Relaxed structures from a DFT study of the etch step *ReO + *O → ReO2(g) (the Re is an adatom, and takes O from the terrace) on Re(0001) with 8.6 O per nm² on its terrace

They can include metastable forms and reference structures, such as a clean host or a free molecule. Learned potentials proposed many of the starting structures, and made any amorphous part.

A slab (O10Re65), relaxed in r2SCAN+rVV10 with the first 32 atoms held:
75
Lattice="11.006 0 0 -5.503 9.5315 0 0 0 22.5" pbc="T T F"
Re 0 1.589 6
Re 2.752 1.589 6
Re 5.503 1.589 6
Re 8.255 1.589 6
Re -1.376 3.971 6
Re 1.376 3.971 6
Re 4.127 3.971 6
Re 6.879 3.971 6
Re -2.752 6.354 6
Re 0 6.354 6
Re 2.752 6.354 6
Re 5.503 6.354 6
Re -4.127 8.737 6
Re -1.376 8.737 6
Re 1.376 8.737 6
Re 4.127 8.737 6
Re 1.376 0.794 8.226
Re 4.127 0.794 8.226
Re 6.879 0.794 8.226
Re 9.63 0.794 8.226
Re 0 3.177 8.226
Re 2.752 3.177 8.226
Re 5.503 3.177 8.226
Re 8.255 3.177 8.226
Re -1.376 5.56 8.226
Re 1.376 5.56 8.226
Re 4.127 5.56 8.226
Re 6.879 5.56 8.226
Re -2.752 7.943 8.226
Re 0 7.943 8.226
Re 2.752 7.943 8.226
Re 5.503 7.943 8.226
Re 5.502 1.591 10.409
Re -2.754 6.354 10.409
Re 0.002 1.587 10.48
Re 2.745 1.588 10.52
Re 8.26 1.587 10.528
Re -1.371 3.968 10.528
Re 1.361 3.968 10.522
Re 4.131 3.992 10.469
Re 6.87 3.976 10.509
Re 0.002 6.34 10.498
Re 2.772 6.343 10.47
Re 5.487 6.341 10.469
Re -4.13 8.743 10.52
Re -1.387 8.744 10.502
Re 1.389 8.742 10.498
Re 4.122 8.752 10.522
Re 4.165 0.826 12.634
Re 6.831 0.835 12.639
Re 5.506 3.128 12.618
Re 2.778 3.194 12.63
Re -1.435 5.581 12.639
Re 1.426 5.58 12.638
Re 6.923 5.582 12.618
Re -2.76 7.894 12.635
Re -0.003 7.944 12.625
Re 2.76 7.89 12.638
Re 5.502 7.912 12.63
Re 1.325 0.824 12.655
Re 9.674 0.826 12.658
Re -0.006 3.124 12.658
Re 8.22 3.197 12.679
Re 4.093 5.58 12.76
O 2.748 1.614 13.842
O 1.396 3.962 13.845
O -0.001 6.338 13.836
O -4.151 8.728 13.842
O -1.392 8.747 13.842
O 1.39 8.747 13.836
O 4.146 8.725 13.845
O 8.255 1.589 13.866
O -1.376 3.971 13.866
Re 5.723 4.639 14.462
O 4.164 5.537 14.824

A slab (O10Re65), relaxed in r2SCAN+rVV10 with the first 32 atoms held:
75
Lattice="11.006 0 0 -5.503 9.5315 0 0 0 22.5" pbc="T T F"
Re 0 1.589 6
Re 2.752 1.589 6
Re 5.503 1.589 6
Re 8.255 1.589 6
Re -1.376 3.971 6
Re 1.376 3.971 6
Re 4.127 3.971 6
Re 6.879 3.971 6
Re -2.752 6.354 6
Re 0 6.354 6
Re 2.752 6.354 6
Re 5.503 6.354 6
Re -4.127 8.737 6
Re -1.376 8.737 6
Re 1.376 8.737 6
Re 4.127 8.737 6
Re 1.376 0.794 8.226
Re 4.127 0.794 8.226
Re 6.879 0.794 8.226
Re 9.63 0.794 8.226
Re 0 3.177 8.226
Re 2.752 3.177 8.226
Re 5.503 3.177 8.226
Re 8.255 3.177 8.226
Re -1.376 5.56 8.226
Re 1.376 5.56 8.226
Re 4.127 5.56 8.226
Re 6.879 5.56 8.226
Re -2.752 7.943 8.226
Re 0 7.943 8.226
Re 2.752 7.943 8.226
Re 5.503 7.943 8.226
Re 5.504 1.589 10.407
Re -2.748 6.364 10.404
Re 1.388 8.739 10.437
Re 0.006 1.586 10.462
Re 2.748 1.583 10.53
Re 8.254 1.586 10.524
Re -1.37 3.969 10.533
Re 1.371 3.96 10.511
Re 4.133 3.993 10.488
Re 6.878 3.97 10.483
Re 5.492 6.345 10.489
Re -0.003 6.353 10.502
Re 2.766 6.356 10.514
Re -4.126 8.745 10.541
Re -1.383 8.735 10.525
Re 4.134 8.742 10.525
Re 5.493 3.095 12.547
Re 6.96 5.616 12.535
Re 6.861 0.771 12.589
Re -1.412 5.582 12.65
Re 0.035 7.975 12.621
Re 2.707 7.964 12.647
Re 1.315 0.833 12.667
Re 4.183 0.831 12.652
Re 9.668 0.815 12.651
Re 0 3.131 12.659
Re 2.771 3.193 12.65
Re 8.202 3.205 12.697
Re 4.163 5.549 12.726
Re 1.384 5.567 12.659
Re -2.766 7.889 12.665
Re 5.502 7.907 12.671
O 8.216 1.545 13.84
O 2.754 1.598 13.849
O -1.352 8.746 13.842
O 1.38 3.935 13.875
O -1.369 3.963 13.869
O -0.025 6.401 13.858
O 2.761 6.388 13.884
O -4.142 8.753 13.865
O 4.12 8.753 13.86
Re 5.825 4.598 14.467
O 6.164 4.394 16.123

A slab (O8Re64), relaxed in r2SCAN+rVV10 with the first 32 atoms held:
72
Lattice="11.006 0 0 -5.503 9.5315 0 0 0 22.5" pbc="T T F"
Re 0 1.589 6
Re 2.752 1.589 6
Re 5.503 1.589 6
Re 8.255 1.589 6
Re -1.376 3.971 6
Re 1.376 3.971 6
Re 4.127 3.971 6
Re 6.879 3.971 6
Re -2.752 6.354 6
Re 0 6.354 6
Re 2.752 6.354 6
Re 5.503 6.354 6
Re -4.127 8.737 6
Re -1.376 8.737 6
Re 1.376 8.737 6
Re 4.127 8.737 6
Re 1.376 0.794 8.226
Re 4.127 0.794 8.226
Re 6.879 0.794 8.226
Re 9.63 0.794 8.226
Re 0 3.177 8.226
Re 2.752 3.177 8.226
Re 5.503 3.177 8.226
Re 8.255 3.177 8.226
Re -1.376 5.56 8.226
Re 1.376 5.56 8.226
Re 4.127 5.56 8.226
Re 6.879 5.56 8.226
Re -2.752 7.943 8.226
Re 0 7.943 8.226
Re 2.752 7.943 8.226
Re 5.503 7.943 8.226
Re 1.381 8.744 10.435
Re 0.006 1.579 10.453
Re 2.753 1.583 10.537
Re 5.507 1.592 10.466
Re 8.257 1.584 10.477
Re -1.377 3.972 10.532
Re 1.374 3.965 10.512
Re 4.131 3.976 10.457
Re 6.884 3.977 10.482
Re -2.754 6.358 10.45
Re -0.008 6.353 10.511
Re 2.763 6.359 10.509
Re 5.51 6.357 10.478
Re -1.38 8.739 10.539
Re 4.134 8.741 10.534
Re -4.121 8.744 10.552
Re 6.881 0.811 12.535
Re 5.522 3.21 12.548
Re 6.857 5.556 12.543
Re 9.63 0.817 12.609
Re 8.212 3.146 12.631
Re 2.788 3.194 12.64
Re 4.176 5.531 12.618
Re 0.039 7.967 12.633
Re 1.322 0.836 12.679
Re 4.205 0.837 12.667
Re -0.003 3.117 12.659
Re -1.432 5.586 12.665
Re 1.385 5.562 12.659
Re -2.761 7.863 12.682
Re 5.522 7.892 12.674
Re 2.704 7.983 12.657
O -1.428 3.936 13.845
O 2.828 6.356 13.844
O -1.357 8.741 13.849
O 4.123 8.786 13.844
O 2.773 1.602 13.857
O 1.391 3.938 13.872
O -0.021 6.39 13.869
O -4.129 8.742 13.879

A slab (O8Re64), relaxed in r2SCAN+rVV10 with the first 32 atoms held:
72
Lattice="11.006 0 0 -5.503 9.5315 0 0 0 22.5" pbc="T T F"
Re 0 1.589 6
Re 2.752 1.589 6
Re 5.503 1.589 6
Re 8.255 1.589 6
Re -1.376 3.971 6
Re 1.376 3.971 6
Re 4.127 3.971 6
Re 6.879 3.971 6
Re -2.752 6.354 6
Re 0 6.354 6
Re 2.752 6.354 6
Re 5.503 6.354 6
Re -4.127 8.737 6
Re -1.376 8.737 6
Re 1.376 8.737 6
Re 4.127 8.737 6
Re 1.376 0.794 8.226
Re 4.127 0.794 8.226
Re 6.879 0.794 8.226
Re 9.63 0.794 8.226
Re 0 3.177 8.226
Re 2.752 3.177 8.226
Re 5.503 3.177 8.226
Re 8.255 3.177 8.226
Re -1.376 5.56 8.226
Re 1.376 5.56 8.226
Re 4.127 5.56 8.226
Re 6.879 5.56 8.226
Re -2.752 7.943 8.226
Re 0 7.943 8.226
Re 2.752 7.943 8.226
Re 5.503 7.943 8.226
Re -0.002 1.592 10.522
Re 2.754 1.594 10.534
Re 5.496 1.587 10.54
Re 8.266 1.598 10.457
Re -1.383 3.968 10.536
Re 1.374 3.972 10.462
Re 4.127 3.968 10.536
Re 6.88 3.975 10.458
Re -2.755 6.356 10.533
Re 0.006 6.358 10.465
Re 2.739 6.358 10.457
Re 5.503 6.358 10.526
Re -4.13 8.724 10.452
Re -1.369 8.732 10.467
Re 1.371 8.739 10.527
Re 4.124 8.735 10.46
Re 1.38 5.557 12.526
Re 1.371 0.729 12.635
Re 9.61 0.767 12.588
Re 8.213 3.161 12.611
Re 4.068 5.595 12.649
Re -0.017 7.914 12.615
Re 2.762 7.919 12.601
Re -2.748 7.979 12.599
Re 5.494 7.982 12.598
Re 4.108 0.727 12.663
Re 6.932 0.835 12.659
Re 0.033 3.217 12.664
Re 2.698 3.223 12.667
Re 5.562 3.198 12.668
Re 6.871 5.516 12.654
Re -1.327 5.595 12.667
O -0.044 1.554 13.826
O -1.446 3.945 13.846
O -2.749 6.414 13.839
O 5.491 6.41 13.83
O 1.373 8.701 13.819
O 2.727 1.576 13.854
O 5.508 1.572 13.866
O 4.133 3.99 13.865

A slab (O8Re64), relaxed in r2SCAN+rVV10 with the first 32 atoms held:
72
Lattice="11.006 0 0 -5.503 9.5315 0 0 0 22.5" pbc="T T F"
Re 0 1.589 6
Re 2.752 1.589 6
Re 5.503 1.589 6
Re 8.255 1.589 6
Re -1.376 3.971 6
Re 1.376 3.971 6
Re 4.127 3.971 6
Re 6.879 3.971 6
Re -2.752 6.354 6
Re 0 6.354 6
Re 2.752 6.354 6
Re 5.503 6.354 6
Re -4.127 8.737 6
Re -1.376 8.737 6
Re 1.376 8.737 6
Re 4.127 8.737 6
Re 1.376 0.794 8.226
Re 4.127 0.794 8.226
Re 6.879 0.794 8.226
Re 9.63 0.794 8.226
Re 0 3.177 8.226
Re 2.752 3.177 8.226
Re 5.503 3.177 8.226
Re 8.255 3.177 8.226
Re -1.376 5.56 8.226
Re 1.376 5.56 8.226
Re 4.127 5.56 8.226
Re 6.879 5.56 8.226
Re -2.752 7.943 8.226
Re 0 7.943 8.226
Re 2.752 7.943 8.226
Re 5.503 7.943 8.226
Re 0.005 1.596 10.538
Re 2.747 1.601 10.468
Re 5.503 1.593 10.522
Re 8.264 1.596 10.522
Re -1.375 3.972 10.465
Re 1.382 3.968 10.539
Re 4.125 3.976 10.466
Re 6.887 3.959 10.452
Re -2.75 6.357 10.522
Re 0 6.352 10.464
Re 2.752 6.354 10.469
Re 5.508 6.357 10.524
Re -4.133 8.74 10.457
Re -1.367 8.734 10.535
Re 1.378 8.736 10.529
Re 4.129 8.737 10.463
Re 1.403 0.766 12.597
Re 2.811 3.179 12.615
Re 5.496 3.202 12.588
Re 8.263 3.204 12.605
Re -1.358 5.548 12.596
Re 1.388 5.59 12.603
Re 4.106 5.568 12.602
Re 2.773 7.918 12.598
Re -2.783 7.985 12.647
Re 5.49 7.982 12.605
Re 9.654 0.747 12.662
Re 4.073 0.83 12.653
Re 6.901 0.809 12.674
Re -0.045 3.237 12.675
Re 6.89 5.481 12.655
Re 0.02 7.873 12.67
O 0.067 1.57 13.838
O 1.44 3.995 13.819
O -2.715 6.333 13.834
O 5.479 6.381 13.809
O 5.46 1.676 13.856
O 8.306 1.659 13.866
O -1.384 8.74 13.857
O 1.439 8.669 13.859

A slab (O10Re65), relaxed in r2SCAN+rVV10 with the first 32 atoms held:
75
Lattice="11.006 0 0 -5.503 9.5315 0 0 0 22.5" pbc="T T F"
Re 0 1.589 6
Re 2.752 1.589 6
Re 5.503 1.589 6
Re 8.255 1.589 6
Re -1.376 3.971 6
Re 1.376 3.971 6
Re 4.127 3.971 6
Re 6.879 3.971 6
Re -2.752 6.354 6
Re 0 6.354 6
Re 2.752 6.354 6
Re 5.503 6.354 6
Re -4.127 8.737 6
Re -1.376 8.737 6
Re 1.376 8.737 6
Re 4.127 8.737 6
Re 1.376 0.794 8.226
Re 4.127 0.794 8.226
Re 6.879 0.794 8.226
Re 9.63 0.794 8.226
Re 0 3.177 8.226
Re 2.752 3.177 8.226
Re 5.503 3.177 8.226
Re 8.255 3.177 8.226
Re -1.376 5.56 8.226
Re 1.376 5.56 8.226
Re 4.127 5.56 8.226
Re 6.879 5.56 8.226
Re -2.752 7.943 8.226
Re 0 7.943 8.226
Re 2.752 7.943 8.226
Re 5.503 7.943 8.226
Re 2.756 1.589 10.403
Re 5.505 6.351 10.403
Re -0.01 1.59 10.514
Re 5.503 1.603 10.484
Re -1.388 3.967 10.515
Re 1.383 4.008 10.491
Re 4.154 3.956 10.547
Re 6.866 3.964 10.483
Re -2.751 6.343 10.481
Re 0.015 6.346 10.454
Re 2.724 6.33 10.491
Re -4.138 8.743 10.501
Re -1.366 8.742 10.481
Re 1.373 8.75 10.515
Re 4.121 8.745 10.514
Re 8.246 1.593 10.554
Re 1.403 0.821 12.631
Re 4.131 0.839 12.572
Re 2.697 3.092 12.552
Re 0.035 3.206 12.63
Re 6.842 5.535 12.572
Re -1.305 5.568 12.638
Re 4.174 5.649 12.552
Re -2.756 7.945 12.62
Re 0.029 7.877 12.638
Re 2.744 7.898 12.631
Re 5.493 7.906 12.631
Re 6.822 0.846 12.672
Re 9.625 0.797 12.679
Re 8.181 3.2 12.672
Re 5.48 3.19 12.778
Re 1.375 5.561 12.99
O -1.372 3.976 13.846
O -2.78 6.289 13.8
O -4.135 8.742 13.848
O 1.373 8.731 13.846
O -1.334 8.795 13.8
O 0.059 1.636 13.865
O 8.197 1.622 13.894
O 4.116 8.663 13.865
Re 3.498 4.334 14.479
O 5.043 3.457 14.84
O 1.876 5.265 14.846

A slab (O10Re65), relaxed in r2SCAN+rVV10 with the first 32 atoms held:
75
Lattice="11.006 0 0 -5.503 9.5315 0 0 0 22.5" pbc="T T F"
Re 0 1.589 6
Re 2.752 1.589 6
Re 5.503 1.589 6
Re 8.255 1.589 6
Re -1.376 3.971 6
Re 1.376 3.971 6
Re 4.127 3.971 6
Re 6.879 3.971 6
Re -2.752 6.354 6
Re 0 6.354 6
Re 2.752 6.354 6
Re 5.503 6.354 6
Re -4.127 8.737 6
Re -1.376 8.737 6
Re 1.376 8.737 6
Re 4.127 8.737 6
Re 1.376 0.794 8.226
Re 4.127 0.794 8.226
Re 6.879 0.794 8.226
Re 9.63 0.794 8.226
Re 0 3.177 8.226
Re 2.752 3.177 8.226
Re 5.503 3.177 8.226
Re 8.255 3.177 8.226
Re -1.376 5.56 8.226
Re 1.376 5.56 8.226
Re 4.127 5.56 8.226
Re 6.879 5.56 8.226
Re -2.752 7.943 8.226
Re 0 7.943 8.226
Re 2.752 7.943 8.226
Re 5.503 7.943 8.226
Re 5.497 6.358 10.433
Re -4.137 8.741 10.436
Re -0.004 1.599 10.525
Re 2.745 1.59 10.493
Re 5.511 1.597 10.505
Re 8.261 1.601 10.47
Re -1.389 3.968 10.54
Re 1.383 3.981 10.501
Re 4.11 3.958 10.534
Re 6.892 3.972 10.481
Re -2.746 6.349 10.511
Re 2.743 6.343 10.477
Re 0.004 6.351 10.453
Re -1.372 8.736 10.506
Re 4.125 8.741 10.515
Re 1.374 8.75 10.524
Re 1.375 0.747 12.642
Re 9.59 0.822 12.648
Re 8.212 3.146 12.62
Re 5.541 3.224 12.621
Re 1.34 5.584 12.606
Re 4.19 5.592 12.598
Re 6.819 5.555 12.602
Re 0.001 7.903 12.636
Re 2.762 7.894 12.644
Re 5.537 7.943 12.586
Re -2.799 7.962 12.62
Re 4.107 0.808 12.662
Re 6.918 0.838 12.654
Re 0.03 3.197 12.665
Re 2.722 3.203 12.724
Re -1.322 5.576 12.655
O -1.44 3.938 13.835
O -2.801 6.325 13.808
O 1.4 8.737 13.839
O 4.166 8.722 13.819
O -0.014 1.583 13.856
O 2.71 1.558 13.889
O 5.545 1.666 13.852
O -1.391 8.688 13.854
Re 3.064 4.776 14.667
O 1.501 5.661 14.739
O 3.97 4.112 15.944

A slab (O10Re65), relaxed in r2SCAN+rVV10 with the first 32 atoms held:
75
Lattice="11.006 0 0 -5.503 9.5315 0 0 0 22.5" pbc="T T F"
Re 0 1.589 6
Re 2.752 1.589 6
Re 5.503 1.589 6
Re 8.255 1.589 6
Re -1.376 3.971 6
Re 1.376 3.971 6
Re 4.127 3.971 6
Re 6.879 3.971 6
Re -2.752 6.354 6
Re 0 6.354 6
Re 2.752 6.354 6
Re 5.503 6.354 6
Re -4.127 8.737 6
Re -1.376 8.737 6
Re 1.376 8.737 6
Re 4.127 8.737 6
Re 1.376 0.794 8.226
Re 4.127 0.794 8.226
Re 6.879 0.794 8.226
Re 9.63 0.794 8.226
Re 0 3.177 8.226
Re 2.752 3.177 8.226
Re 5.503 3.177 8.226
Re 8.255 3.177 8.226
Re -1.376 5.56 8.226
Re 1.376 5.56 8.226
Re 4.127 5.56 8.226
Re 6.879 5.56 8.226
Re -2.752 7.943 8.226
Re 0 7.943 8.226
Re 2.752 7.943 8.226
Re 5.503 7.943 8.226
Re 2.749 1.599 10.437
Re 5.505 1.596 10.446
Re 8.262 1.589 10.549
Re -1.375 3.952 10.522
Re 1.373 3.978 10.462
Re 6.878 3.965 10.451
Re -2.76 6.348 10.493
Re 0.001 6.354 10.489
Re 2.733 6.356 10.473
Re 5.503 6.356 10.459
Re -4.136 8.743 10.499
Re -1.375 8.742 10.492
Re 1.388 8.745 10.495
Re 4.125 8.753 10.48
Re -0.01 1.591 10.55
Re 4.138 3.973 10.574
Re 4.12 0.847 12.563
Re 6.847 0.814 12.649
Re 2.727 3.147 12.644
Re 1.424 5.523 12.597
Re 6.832 5.534 12.574
Re -2.765 7.949 12.648
Re 0.016 7.944 12.647
Re 2.798 7.923 12.604
Re 5.465 7.934 12.605
Re 9.628 0.723 12.673
Re 1.403 0.822 12.657
Re 0.06 3.197 12.671
Re 5.526 3.155 12.668
Re 8.199 3.2 12.664
Re -1.372 5.546 12.651
Re 4.133 5.632 12.669
O -2.842 6.299 13.835
O 0.083 6.305 13.842
O -4.197 8.732 13.845
O 1.452 8.729 13.836
O -1.372 8.849 13.834
O 0.006 1.575 13.863
O 8.237 1.581 13.854
O -1.374 3.943 13.861
Re 3.821 4.158 14.673
O 5.373 3.239 14.758
O 2.783 4.751 15.891
